Relaxed structures: Ba3In2O5Se

In Ba3In2O5Se, one Se atom in 4 was replaced by P or Bi. All runs used one cell of 44 atoms, in which the atoms and the lattice relaxed.

Ba3In2O5Se (P4/mmm), relaxed in r2SCAN:
{"group": "P4/mmm", "cell": {"a": 4.224, "c": 11.701}, "sites": [["Ba", "1a", 0, 0, 0], ["Ba", "2g", 0, 0, 0.3452], ["In", "2h", 0.5, 0.5, 0.1772], ["O", "1c", 0.5, 0.5, 0], ["O", "4i", 0, 0.5, 0.2003], ["Se", "1d", 0.5, 0.5, 0.5]]}

Ba3In2O5Se (P4/mmm), relaxed in r2SCAN+D3(BJ)-ATM:
{"group": "P4/mmm", "cell": {"a": 4.215, "c": 11.627}, "sites": [["Ba", "1a", 0, 0, 0], ["Ba", "2g", 0, 0, 0.3459], ["In", "2h", 0.5, 0.5, 0.178], ["O", "1c", 0.5, 0.5, 0], ["O", "4i", 0, 0.5, 0.2008], ["Se", "1d", 0.5, 0.5, 0.5]]}

P substituting for Se in Ba3In2O5Se (P4/mmm), 1 in 4, spin-polarized, relaxed in r2SCAN:
{"group": "I4/mmm", "cell": {"a": 8.446, "c": 23.455}, "sites": [["Ba", "8f", 0.25, 0.25, 0.25], ["Ba", "16m", 0.2495, 0.2495, 0.078], ["In", "4e", 0, 0, 0.1624], ["In", "4e", 0, 0, 0.3398], ["In", "8g", 0, 0.5, 0.1617], ["O", "4d", 0, 0.5, 0.25], ["O", "4e", 0, 0, 0.2509], ["O", "16n", 0, 0.2497, 0.1502], ["O", "16n", 0, 0.2508, 0.3501], ["P", "2b", 0, 0, 0.5], ["Se", "2a", 0, 0, 0], ["Se", "4c", 0, 0.5, 0]]}

P substituting for Se in Ba3In2O5Se (P4/mmm), 1 in 4, spin-polarized, relaxed in PBEsol:
{"group": "I4/mmm", "cell": {"a": 8.418, "c": 23.033}, "sites": [["Ba", "8f", 0.25, 0.25, 0.25], ["Ba", "16m", 0.2495, 0.2495, 0.0773], ["In", "4e", 0, 0, 0.1611], ["In", "4e", 0, 0, 0.3417], ["In", "8g", 0, 0.5, 0.1602], ["O", "4d", 0, 0.5, 0.25], ["O", "4e", 0, 0, 0.2511], ["O", "16n", 0, 0.2497, 0.149], ["O", "16n", 0, 0.251, 0.3513], ["P", "2b", 0, 0, 0.5], ["Se", "2a", 0, 0, 0], ["Se", "4c", 0, 0.5, 0]]}

P substituting for Se in Ba3In2O5Se (P4/mmm), 1 in 4, spin-polarized, relaxed in r2SCAN+D3(BJ)-ATM:
{"group": "I4/mmm", "cell": {"a": 8.43, "c": 23.297}, "sites": [["Ba", "8f", 0.25, 0.25, 0.25], ["Ba", "16m", 0.2495, 0.2495, 0.0776], ["In", "4e", 0, 0, 0.162], ["In", "4e", 0, 0, 0.3402], ["In", "8g", 0, 0.5, 0.1613], ["O", "4d", 0, 0.5, 0.25], ["O", "4e", 0, 0, 0.2509], ["O", "16n", 0, 0.2497, 0.1499], ["O", "16n", 0, 0.2508, 0.3503], ["P", "2b", 0, 0, 0.5], ["Se", "2a", 0, 0, 0], ["Se", "4c", 0, 0.5, 0]]}

Bi substituting for Se in Ba3In2O5Se (P4/mmm), 1 in 4, spin-polarized, relaxed in r2SCAN:
{"group": "I4/mmm", "cell": {"a": 8.479, "c": 23.655}, "sites": [["Ba", "8f", 0.25, 0.25, 0.25], ["Ba", "16m", 0.2442, 0.2442, 0.0801], ["Bi", "2b", 0, 0, 0.5], ["In", "4e", 0, 0, 0.1661], ["In", "4e", 0, 0, 0.3419], ["In", "8g", 0, 0.5, 0.1627], ["O", "4d", 0, 0.5, 0.25], ["O", "4e", 0, 0, 0.2535], ["O", "16n", 0, 0.2485, 0.1529], ["O", "16n", 0, 0.2525, 0.3504], ["Se", "2a", 0, 0, 0], ["Se", "4c", 0, 0.5, 0]]}

Bi substituting for Se in Ba3In2O5Se (P4/mmm), 1 in 4, spin-polarized, relaxed in PBEsol (doubtful):
{"group": "I4/mmm", "cell": {"a": 8.448, "c": 23.304}, "sites": [["Ba", "8f", 0.25, 0.25, 0.25], ["Ba", "16m", 0.2436, 0.2436, 0.0798], ["Bi", "2b", 0, 0, 0.5], ["In", "4e", 0, 0, 0.1656], ["In", "4e", 0, 0, 0.3441], ["In", "8g", 0, 0.5, 0.1614], ["O", "4d", 0, 0.5, 0.25], ["O", "4e", 0, 0, 0.2542], ["O", "16n", 0, 0.2484, 0.1523], ["O", "16n", 0, 0.2528, 0.352], ["Se", "2a", 0, 0, 0], ["Se", "4c", 0, 0.5, 0]]}

Bi substituting for Se in Ba3In2O5Se (P4/mmm), 1 in 4, spin-polarized, relaxed in r2SCAN+D3(BJ)-ATM:
{"group": "I4/mmm", "cell": {"a": 8.462, "c": 23.495}, "sites": [["Ba", "8f", 0.25, 0.25, 0.25], ["Ba", "16m", 0.2442, 0.2442, 0.0797], ["Bi", "2b", 0, 0, 0.5], ["In", "4e", 0, 0, 0.1658], ["In", "4e", 0, 0, 0.3425], ["In", "8g", 0, 0.5, 0.1623], ["O", "4d", 0, 0.5, 0.25], ["O", "4e", 0, 0, 0.2536], ["O", "16n", 0, 0.2485, 0.1527], ["O", "16n", 0, 0.2525, 0.3507], ["Se", "2a", 0, 0, 0], ["Se", "4c", 0, 0.5, 0]]}
